Relaxed structures from a DFT study of Ga on W's site at the 1/2⟨111⟩ screw dislocation in W (Im-3m)

They can include metastable forms and reference structures, such as a clean host or a free molecule. Learned potentials proposed many of the starting structures, and made any amorphous part.

The defect in the dipole's cell (GaW692), relaxed in PBEsol with the first 510 atoms held:
693
Lattice="27.0911 -24.573 1.3645 27.0911 24.573 -1.3645 0 0 8.1959" pbc="T T T"
W 27.739 21.22 -1.048
W 14.846 12.286 -0.56
W 38.057 12.286 -0.622
W 18.725 10.058 -0.394
W 34.188 10.056 -0.444
W 18.725 14.513 -0.394
W 34.188 14.516 -0.444
W 18.73 5.598 -0.292
W 22.596 7.825 -0.271
W 30.321 7.82 -0.297
W 26.46 10.053 -0.285
W 22.595 12.285 -0.315
W 30.324 12.285 -0.341
W 26.46 14.517 -0.285
W 22.596 16.746 -0.27
W 30.321 16.75 -0.297
W 30.312 3.35 -0.165
W 26.457 5.587 -0.202
W 26.457 18.983 -0.201
W 30.312 21.222 -0.164
W 18.73 1.13 -0.056
W 9.648 3.382 -0.082
W 22.593 3.359 -0.137
W 44.512 5.593 -0.102
W 26.447 1.117 -0.048
W 26.448 23.455 -0.047
W 40.648 3.377 0.072
W 9.663 7.834 0.073
W 34.16 -3.37 0.227
W 14.889 -1.138 0.218
W 38.027 -1.144 0.23
W 40.638 7.83 0.151
W 47.11 -3.366 0.29
W 13.558 5.616 0.33
W 13.552 10.061 0.293
W 4.501 -1.111 0.377
W 43.255 -1.134 0.372
W 50.966 -1.122 0.412
W 36.764 5.599 0.416
W 36.767 10.057 0.356
W 36.767 14.515 0.355
W 14.84 -5.6 0.491
W 8.349 1.134 0.536
W 47.103 1.11 0.531
W 17.436 7.83 0.506
W 32.897 7.823 0.546
W 17.432 12.285 0.46
W 32.9 12.285 0.502
W 32.897 16.749 0.546
W 38.052 -10.062 0.614
W 38.046 -5.617 0.577
W 4.494 3.365 0.618
W 21.306 10.056 0.584
W 29.036 10.053 0.603
W 25.172 12.285 0.616
W 21.306 14.514 0.584
W 29.035 14.518 0.603
W 13.577 1.143 0.677
W 36.715 1.137 0.689
W 17.444 3.369 0.681
W 32.885 3.353 0.693
W 21.307 5.595 0.679
W 29.031 5.586 0.688
W 25.172 7.822 0.658
W 25.172 16.748 0.659
W 21.307 18.976 0.68
W 29.031 18.985 0.689
W 10.966 -7.831 0.756
W 41.941 -7.835 0.835
W 10.956 -3.378 0.835
W 25.167 3.355 0.781
W 43.236 3.365 0.773
W 25.166 21.217 0.783
W 21.302 1.125 0.865
W 29.02 1.113 0.852
W 8.365 5.604 0.854
W 43.219 7.826 0.924
W 7.092 -5.594 1.009
W 41.956 -3.383 0.989
W 17.446 -1.116 1.026
W 32.874 -1.131 0.963
W 45.821 -5.601 1.074
W 39.346 1.143 1.141
W 12.257 3.415 1.137
W 39.347 5.603 1.138
W 12.257 7.837 1.137
W 39.348 10.059 1.138
W 32.874 -18.973 1.198
W 49.684 -3.36 1.23
W 7.067 -1.116 1.246
W 36.739 -3.383 1.285
W 45.821 -1.131 1.311
W 16.141 10.059 1.327
W 35.477 12.286 1.317
W 16.141 14.512 1.328
W 36.754 -7.834 1.438
W 13.556 -3.378 1.437
W 3.211 1.126 1.408
W 49.675 1.114 1.422
W 16.149 5.603 1.419
W 35.477 7.826 1.351
W 35.476 16.746 1.351
W 13.547 -12.287 1.528
W 36.758 -12.287 1.467
W 13.547 -7.831 1.515
W 35.459 3.365 1.501
W 20.017 7.828 1.501
W 23.884 10.054 1.53
W 31.611 10.053 1.461
W 20.015 12.285 1.454
W 27.748 12.285 1.518
W 23.884 14.516 1.531
W 31.611 14.518 1.461
W 20.017 16.743 1.502
W 10.935 1.141 1.594
W 41.98 1.137 1.584
W 7.069 3.37 1.591
W 45.81 3.354 1.582
W 23.882 5.591 1.617
W 31.605 5.588 1.551
W 27.747 7.82 1.56
W 27.747 16.75 1.561
W 23.882 18.98 1.618
W 31.605 18.983 1.552
W 40.643 -10.062 1.658
W 40.648 -5.617 1.696
W 16.163 1.133 1.737
W 31.592 1.111 1.744
W 20.019 3.365 1.655
W 27.739 3.351 1.683
W 27.739 21.22 1.684
W 9.673 -5.6 1.781
W 23.876 1.121 1.778
W 27.728 -23.452 1.859
W 44.527 -7.831 1.871
W 35.441 -1.134 1.903
W 10.956 5.617 1.943
W 41.931 5.599 1.859
W 41.928 10.058 1.919
W 23.865 -21.221 1.955
W 44.535 -3.37 2.048
W 40.669 -1.142 2.046
W 5.793 -3.355 2.058
W 16.145 -3.365 2.138
W 9.624 -1.138 2.056
W 38.057 7.83 2.124
W 38.057 12.286 2.11
W 35.455 -5.603 2.22
W 1.929 -1.114 2.218
W 48.393 -1.127 2.232
W 38.048 3.378 2.202
W 14.85 7.834 2.201
W 14.846 12.286 2.172
W 35.463 -14.513 2.311
W 5.783 1.13 2.329
W 52.247 1.117 2.321
W 18.725 10.058 2.338
W 34.188 10.056 2.288
W 18.725 14.513 2.338
W 34.188 14.516 2.288
W 44.537 1.116 2.394
W 14.865 3.382 2.354
W 48.383 3.351 2.439
W 18.73 5.598 2.44
W 34.182 5.592 2.377
W 30.321 7.82 2.435
W 26.46 10.053 2.447
W 22.595 12.285 2.417
W 30.324 12.285 2.391
W 26.46 14.517 2.447
W 30.321 16.75 2.435
W 39.348 -12.287 2.501
W 12.256 -10.059 2.502
W 39.347 -7.838 2.502
W 12.257 -5.603 2.502
W 39.347 -3.416 2.502
W 12.258 -1.144 2.499
W 26.457 5.587 2.53
W 22.596 7.825 2.461
W 22.596 16.746 2.462
W 26.457 18.983 2.531
W 34.158 1.115 2.613
W 9.648 3.382 2.65
W 22.593 3.359 2.595
W 30.312 3.35 2.567
W 44.512 5.593 2.63
W 30.312 21.222 2.568
W 18.73 1.13 2.676
W 26.447 1.117 2.684
W 26.448 23.455 2.685
W 43.239 -5.604 2.786
W 40.648 3.377 2.804
W 9.663 7.834 2.805
W 26.437 -21.217 2.856
W 8.368 -3.366 2.867
W 40.638 7.83 2.883
W 34.16 -3.37 2.959
W 47.11 -3.366 3.022
W 14.889 -1.138 2.95
W 38.027 -1.144 2.962
W 13.552 10.061 3.025
W 34.168 -16.743 3.132
W 4.501 -1.111 3.109
W 43.255 -1.134 3.104
W 50.966 -1.122 3.144
W 13.558 5.616 3.062
W 36.764 5.599 3.148
W 36.767 10.057 3.088
W 36.767 14.515 3.087
W 14.84 -5.6 3.223
W 17.436 7.83 3.238
W 17.432 12.285 3.192
W 32.9 12.285 3.234
W 38.052 -14.512 3.345
W 38.052 -10.062 3.346
W 38.046 -5.617 3.309
W 8.349 1.134 3.268
W 47.103 1.11 3.263
W 32.897 7.823 3.278
W 21.306 10.056 3.316
W 29.036 10.053 3.335
W 25.172 12.285 3.348
W 21.306 14.514 3.316
W 29.035 14.518 3.335
W 32.897 16.749 3.278
W 13.577 1.143 3.409
W 36.715 1.138 3.421
W 4.494 3.365 3.35
W 17.444 3.369 3.413
W 32.885 3.353 3.425
W 21.307 5.595 3.411
W 29.031 5.586 3.42
W 25.172 7.822 3.39
W 25.172 16.748 3.391
W 21.307 18.976 3.412
W 29.031 18.985 3.421
W 10.966 -7.831 3.488
W 25.167 3.355 3.513
W 43.236 3.365 3.505
W 25.166 21.217 3.515
W 41.941 -7.835 3.567
W 10.956 -3.378 3.567
W 21.302 1.125 3.597
W 29.02 1.113 3.584
W 8.365 5.604 3.586
W 7.092 -5.594 3.741
W 41.956 -3.383 3.721
W 32.874 -1.131 3.695
W 43.219 7.826 3.656
W 29.011 -21.213 3.774
W 45.821 -5.601 3.806
W 17.446 -1.116 3.758
W 32.874 -18.973 3.93
W 39.346 1.143 3.873
W 12.257 3.415 3.869
W 39.347 5.603 3.87
W 12.257 7.837 3.869
W 39.348 10.059 3.87
W 36.739 -3.383 4.017
W 49.684 -3.36 3.962
W 7.067 -1.116 3.978
W 45.821 -1.131 4.042
W 35.477 12.286 4.049
W 3.211 1.126 4.14
W 35.477 7.826 4.083
W 16.141 10.059 4.059
W 16.141 14.512 4.06
W 35.476 16.746 4.083
W 36.758 -12.287 4.199
W 13.547 -7.831 4.247
W 36.754 -7.834 4.17
W 13.556 -3.378 4.169
W 49.675 1.114 4.154
W 35.459 3.365 4.233
W 16.149 5.603 4.151
W 20.017 7.828 4.233
W 31.611 10.053 4.193
W 20.015 12.285 4.186
W 31.611 14.518 4.193
W 20.017 16.743 4.234
W 13.547 -12.287 4.26
W 10.935 1.141 4.326
W 41.98 1.137 4.316
W 7.069 3.37 4.323
W 45.811 3.354 4.314
W 23.882 5.591 4.349
W 31.605 5.588 4.283
W 27.747 7.82 4.292
W 23.884 10.054 4.262
W 27.748 12.285 4.25
W 23.884 14.516 4.263
W 27.747 16.75 4.293
W 31.605 18.983 4.283
W 40.643 -10.062 4.39
W 40.648 -5.617 4.428
W 20.019 3.365 4.387
W 27.739 3.351 4.415
W 23.882 18.98 4.35
W 27.739 21.22 4.416
W 9.673 -5.6 4.513
W 16.163 1.133 4.469
W 23.876 1.121 4.51
W 31.592 1.111 4.475
W 27.728 -23.452 4.591
W 44.527 -7.831 4.603
W 35.441 -1.134 4.635
W 41.931 5.599 4.591
W 23.865 -21.221 4.687
W 10.956 5.617 4.675
W 41.928 10.058 4.651
W 5.793 -3.355 4.79
W 44.535 -3.37 4.78
W 9.624 -1.138 4.788
W 40.669 -1.142 4.778
W 38.057 12.286 4.842
W 16.145 -3.365 4.87
W 38.048 3.378 4.934
W 14.85 7.834 4.933
W 38.057 7.83 4.856
W 14.846 12.286 4.904
W 35.463 -14.513 5.043
W 35.455 -5.603 4.952
W 1.929 -1.114 4.95
W 48.393 -1.127 4.964
W 34.188 10.056 5.02
W 34.188 14.516 5.02
W 5.783 1.13 5.061
W 44.537 1.116 5.126
W 52.247 1.117 5.053
W 14.865 3.382 5.086
W 34.182 5.592 5.109
W 18.725 10.058 5.07
W 22.595 12.285 5.149
W 30.324 12.285 5.123
W 18.725 14.513 5.07
W 39.348 -12.287 5.233
W 12.256 -10.059 5.234
W 39.347 -7.838 5.234
W 12.257 -5.603 5.234
W 39.347 -3.416 5.234
W 12.258 -1.144 5.231
W 48.383 3.351 5.171
W 18.73 5.598 5.172
W 22.596 7.825 5.193
W 30.321 7.82 5.167
W 26.46 10.053 5.179
W 26.46 14.517 5.179
W 22.596 16.746 5.194
W 30.321 16.75 5.167
W 34.158 1.115 5.345
W 22.593 3.359 5.327
W 30.312 3.35 5.299
W 26.457 5.587 5.262
W 26.457 18.983 5.263
W 30.312 21.222 5.3
W 18.73 1.13 5.408
W 26.447 1.117 5.416
W 9.648 3.382 5.382
W 44.512 5.593 5.362
W 26.448 23.455 5.417
W 43.239 -5.604 5.518
W 40.648 3.377 5.536
W 9.663 7.834 5.537
W 26.437 -21.217 5.588
W 8.368 -3.366 5.599
W 40.638 7.83 5.615
W 34.16 -3.37 5.691
W 14.889 -1.138 5.682
W 38.027 -1.144 5.694
W 47.11 -3.366 5.754
W 4.501 -1.111 5.841
W 43.255 -1.134 5.836
W 13.558 5.616 5.794
W 13.552 10.061 5.757
W 36.767 10.057 5.819
W 36.767 14.515 5.819
W 34.168 -16.743 5.864
W 50.966 -1.122 5.876
W 36.764 5.599 5.88
W 17.432 12.285 5.924
W 14.84 -5.6 5.955
W 38.046 -5.617 6.041
W 8.349 1.134 6
W 47.103 1.11 5.995
W 17.436 7.83 5.97
W 32.897 7.823 6.01
W 21.306 10.056 6.048
W 32.9 12.285 5.966
W 21.306 14.514 6.048
W 32.897 16.749 6.01
W 38.052 -14.512 6.077
W 38.052 -10.062 6.078
W 13.577 1.143 6.141
W 4.494 3.365 6.082
W 17.444 3.369 6.145
W 21.307 5.595 6.143
W 25.172 7.822 6.122
W 29.036 10.053 6.067
W 25.172 12.285 6.08
W 29.035 14.518 6.067
W 25.172 16.748 6.123
W 21.307 18.976 6.144
W 10.966 -7.831 6.22
W 36.715 1.138 6.153
W 25.167 3.355 6.245
W 32.885 3.353 6.157
W 43.236 3.365 6.237
W 29.031 5.586 6.152
W 29.031 18.985 6.153
W 25.166 21.217 6.247
W 41.941 -7.835 6.299
W 10.956 -3.378 6.299
W 21.302 1.125 6.329
W 29.02 1.113 6.316
W 8.365 5.604 6.318
W 32.874 -1.131 6.427
W 43.219 7.826 6.388
W 29.011 -21.213 6.506
W 7.092 -5.594 6.473
W 45.821 -5.601 6.538
W 41.956 -3.383 6.453
W 17.446 -1.116 6.49
W 39.346 1.143 6.604
W 12.257 3.415 6.601
W 39.347 5.603 6.602
W 12.257 7.837 6.601
W 39.348 10.059 6.602
W 32.874 -18.973 6.662
W 36.739 -3.383 6.749
W 49.684 -3.36 6.693
W 7.067 -1.116 6.71
W 45.821 -1.131 6.774
W 35.477 7.826 6.815
W 16.141 10.059 6.791
W 35.477 12.286 6.781
W 16.141 14.512 6.792
W 35.476 16.746 6.815
W 36.758 -12.287 6.931
W 36.754 -7.834 6.902
W 13.556 -3.378 6.901
W 3.211 1.126 6.872
W 49.675 1.114 6.886
W 16.149 5.603 6.883
W 31.611 10.053 6.925
W 20.015 12.285 6.918
W 31.611 14.518 6.926
W 13.547 -12.287 6.992
W 13.547 -7.831 6.979
W 41.98 1.137 7.048
W 35.459 3.365 6.965
W 45.81 3.354 7.046
W 31.605 5.588 7.015
W 20.017 7.828 6.965
W 27.747 7.82 7.024
W 23.884 10.054 6.994
W 27.748 12.285 6.982
W 23.884 14.516 6.995
W 20.017 16.743 6.966
W 27.747 16.75 7.025
W 31.605 18.983 7.016
W 40.643 -10.062 7.122
W 10.935 1.141 7.058
W 7.069 3.37 7.055
W 20.019 3.365 7.119
W 27.739 3.351 7.147
W 23.882 5.591 7.081
W 23.882 18.98 7.082
W 9.673 -5.6 7.245
W 40.648 -5.617 7.16
W 16.163 1.133 7.201
W 23.876 1.121 7.242
W 31.592 1.111 7.208
W 27.728 -23.452 7.323
W 44.527 -7.831 7.335
W 41.931 5.599 7.323
W 23.865 -21.221 7.419
W 35.441 -1.134 7.367
W 10.956 5.617 7.407
W 41.928 10.058 7.383
W 5.793 -3.355 7.522
W 44.535 -3.37 7.512
W 9.624 -1.138 7.52
W 40.669 -1.142 7.51
W 16.145 -3.365 7.602
W 38.057 7.83 7.588
W 35.455 -5.603 7.684
W 1.929 -1.114 7.682
W 48.393 -1.127 7.696
W 38.048 3.378 7.666
W 14.85 7.834 7.665
W 35.463 -14.513 7.775
W 5.783 1.13 7.793
W 52.247 1.117 7.785
W 14.865 3.382 7.819
W 34.182 5.592 7.841
W 44.537 1.116 7.858
W 48.383 3.351 7.903
W 39.348 -12.287 7.966
W 12.256 -10.059 7.966
W 39.347 -7.838 7.966
W 12.257 -5.603 7.966
W 39.347 -3.416 7.966
W 12.258 -1.144 7.963
W 34.158 1.115 8.077
W 43.239 -5.604 8.25
W 26.437 -21.217 8.32
W 8.368 -3.366 8.331
W 34.168 -16.743 8.596
W 38.052 -14.512 8.809
W 29.011 -21.213 9.238
W 18.72 -3.355 0.215
W 47.09 5.588 0.723
W 29.009 -3.362 1.042
W 25.157 -1.119 0.955
W 25.147 -18.983 1.108
W 25.146 -5.589 1.106
W 21.293 -3.354 1.074
W 21.284 -16.748 1.207
W 29.007 -16.745 1.176
W 25.144 -14.517 1.192
W 21.281 -12.285 1.249
W 29.01 -12.287 1.223
Ga 25.152 -10.054 1.191
W 21.282 -7.821 1.204
W 29.008 -7.826 1.177
W 32.873 -5.6 1.199
W 32.878 -14.514 1.301
W 17.419 -10.056 1.348
W 32.876 -10.059 1.302
W 17.422 -5.593 1.262
W 17.417 -14.516 1.351
W 20.012 -1.111 1.895
W 27.728 -1.122 1.86
W 27.721 -18.98 2.021
W 27.722 -5.592 2.023
W 23.865 -3.355 1.955
W 31.584 -3.366 1.983
W 23.857 -16.748 2.079
W 31.586 -16.744 2.137
W 27.721 -14.518 2.112
W 23.845 -12.304 2.132
W 27.742 -10.058 2.118
W 23.845 -7.803 2.084
W 31.584 -7.83 2.137
W 20.001 -5.59 2.087
W 19.995 -14.517 2.178
W 31.587 -12.285 2.185
W 19.993 -10.054 2.182
W 16.128 -12.286 2.321
W 35.465 -10.06 2.311
W 16.129 -7.827 2.288
W 22.584 -1.114 2.787
W 30.302 -1.127 2.773
W 22.574 -5.589 2.949
W 18.719 -3.354 2.947
W 26.437 -3.358 2.857
W 22.573 -18.986 2.951
W 30.296 -18.976 2.959
W 26.432 -16.747 2.981
W 22.57 -14.516 3.036
W 26.42 -12.267 3.011
W 22.591 -10.054 3.023
W 26.417 -7.848 2.962
W 30.295 -5.597 2.959
W 18.707 -16.749 3.094
W 30.297 -14.515 3.055
W 18.705 -12.285 3.138
W 30.295 -10.057 3.054
W 18.708 -7.824 3.093
W 34.168 -7.831 3.133
W 34.172 -12.286 3.179
W 14.838 -10.058 3.283
W 47.091 5.59 3.455
W 25.157 -1.12 3.687
W 25.147 -18.982 3.841
W 25.149 -5.588 3.84
W 21.291 -3.35 3.805
W 29.01 -3.361 3.775
W 21.283 -16.751 3.938
W 29.008 -16.746 3.909
W 25.146 -14.519 3.927
W 21.28 -7.822 3.939
W 29.008 -7.824 3.911
W 32.872 -5.6 3.931
W 32.877 -14.513 4.033
W 21.278 -12.285 3.984
W 29.01 -12.289 3.958
W 25.143 -10.057 3.951
W 32.879 -10.058 4.034
W 17.423 -5.593 3.995
W 17.418 -14.516 4.083
W 17.417 -10.056 4.082
W 20.013 -1.112 4.627
W 27.728 -1.122 4.592
W 27.716 -5.601 4.748
W 23.864 -3.355 4.685
W 31.585 -3.366 4.715
W 27.721 -18.981 4.753
W 23.856 -16.748 4.81
W 27.715 -14.509 4.838
W 27.723 -10.056 4.84
W 23.855 -7.819 4.808
W 20.002 -5.588 4.817
W 31.588 -16.744 4.869
W 19.996 -14.518 4.908
W 23.854 -12.289 4.854
W 31.588 -12.284 4.915
W 20.003 -10.054 4.907
W 31.585 -7.831 4.868
W 35.463 -10.06 5.043
W 16.127 -7.826 5.019
W 16.127 -12.287 5.053
W 22.585 -1.113 5.519
W 30.302 -1.127 5.506
W 26.439 -3.359 5.59
W 22.574 -18.986 5.683
W 30.296 -18.976 5.692
W 26.434 -16.746 5.714
W 26.434 -7.82 5.71
W 22.578 -5.595 5.684
W 30.293 -5.596 5.692
W 18.718 -3.354 5.679
W 18.706 -16.749 5.826
W 22.574 -14.509 5.773
W 30.295 -14.515 5.788
W 26.433 -12.289 5.757
W 22.565 -10.053 5.77
W 30.288 -10.057 5.79
W 18.708 -7.826 5.827
W 18.706 -12.284 5.871
W 34.172 -12.287 5.912
W 34.168 -7.83 5.866
W 14.838 -10.058 6.016
W 47.091 5.59 6.188
W 25.157 -1.12 6.418
W 21.292 -3.352 6.535
W 29.011 -3.36 6.505
W 25.147 -18.982 6.572
W 29.009 -16.748 6.64
W 25.144 -10.052 6.628
W 29.01 -7.827 6.638
W 25.145 -5.586 6.567
W 21.283 -16.75 6.669
W 25.142 -14.518 6.654
W 21.281 -12.288 6.711
W 29.012 -12.285 6.684
W 21.282 -7.818 6.665
W 17.423 -5.594 6.726
W 32.872 -5.6 6.662
W 17.418 -14.515 6.815
W 32.877 -14.513 6.764
W 17.415 -10.056 6.813
W 32.878 -10.059 6.765
W 27.729 -1.122 7.324
W 23.865 -3.354 7.419
W 31.585 -3.365 7.447
W 20.013 -1.113 7.36
W 27.722 -18.981 7.485
W 23.857 -16.749 7.543
W 27.72 -5.594 7.485
W 31.587 -16.744 7.601
W 19.995 -14.517 7.642
W 27.719 -14.515 7.573
W 23.869 -12.262 7.602
W 31.588 -12.285 7.648
W 19.996 -10.054 7.642
W 27.694 -10.055 7.586
W 23.867 -7.84 7.553
W 31.585 -7.83 7.601
W 20 -5.589 7.551
W 16.127 -12.286 7.786
W 35.463 -10.06 7.776
W 16.128 -7.827 7.752
W 30.303 -1.125 8.238
W 26.437 -3.358 8.321
W 22.584 -1.115 8.251
W 22.573 -18.985 8.415
W 30.297 -18.977 8.424
W 26.432 -16.746 8.445
W 26.442 -7.803 8.431
W 22.573 -5.586 8.41
W 30.294 -5.598 8.423
W 22.569 -14.519 8.497
W 30.296 -14.514 8.519
W 26.444 -12.305 8.479
W 22.548 -10.052 8.493
W 30.299 -10.057 8.515
W 18.708 -16.749 8.558
W 18.707 -12.285 8.601
W 34.171 -12.286 8.643
W 18.709 -7.824 8.557
W 34.167 -7.831 8.598
W 14.837 -10.058 8.748
